Relaxed structures from a DFT study of the aqueous cleavage of the Ge-H bond of GeH(GeH3)2-H (a cluster model of germanium) by water (helped by F⁻); 3 further explicit waters

They can include metastable forms and fragments. Learned potentials proposed many of the starting structures.

The reactants' complex (1 F, 3 Ge, 16 H and 4 O atoms, charge -1, singlet), relaxed in B3LYP-D4 in a continuum of water:
24
pbc="F F F"
Ge 1.596 2.17 -1.369
Ge -0.339 0.712 -1.615
Ge 0.357 -1.496 -2.373
H -1.119 0.605 -0.29
O -2.454 -2.546 0.341
F -0.887 -1.461 2.1
O 1.526 -0.795 1.466
O -1.773 0.923 2.554
O 0.899 1.815 2.313
H 2.207 2.453 -2.759
H 1.218 3.523 -0.73
H 2.684 1.508 -0.501
H -1.297 1.321 -2.664
H 1.385 -2.111 -1.401
H 1.015 -1.399 -3.765
H -0.841 -2.467 -2.478
H -2.036 -2.418 -0.522
H -1.829 -2.127 0.996
H 1.608 -0.878 0.504
H 0.595 -1.101 1.675
H -1.472 -0.015 2.375
H -2.224 1.193 1.74
H -0.059 1.633 2.429
H 1.24 0.957 1.974

The products' complex (1 F, 3 Ge, 16 H and 4 O atoms, charge -1, singlet), relaxed in B3LYP-D4 in a continuum of water:
24
pbc="F F F"
Ge 1.396 -1.528 -2.336
Ge -0.231 0.169 -1.666
Ge 0.782 2.174 -0.686
H 0.105 -3.265 0.522
O -1.54 1.365 2.868
F -0.493 -0.79 1.909
O -3.097 1.468 0.502
O -1.437 -0.542 -0.487
O 2.067 -0.552 1.553
H 2.377 -1.851 -1.191
H 0.7 -2.838 -2.76
H 2.217 -0.997 -3.531
H -1.138 0.532 -2.865
H 2.319 2.109 -0.799
H 0.3 3.442 -1.423
H 0.404 2.303 0.802
H -1.1 0.532 2.526
H -0.867 2.056 2.771
H -2.587 0.756 0.05
H -2.636 1.541 1.366
H 0.197 -3.907 0.125
H -1.04 -0.677 0.422
H 1.082 -0.65 1.682
H 2.224 -0.852 0.646
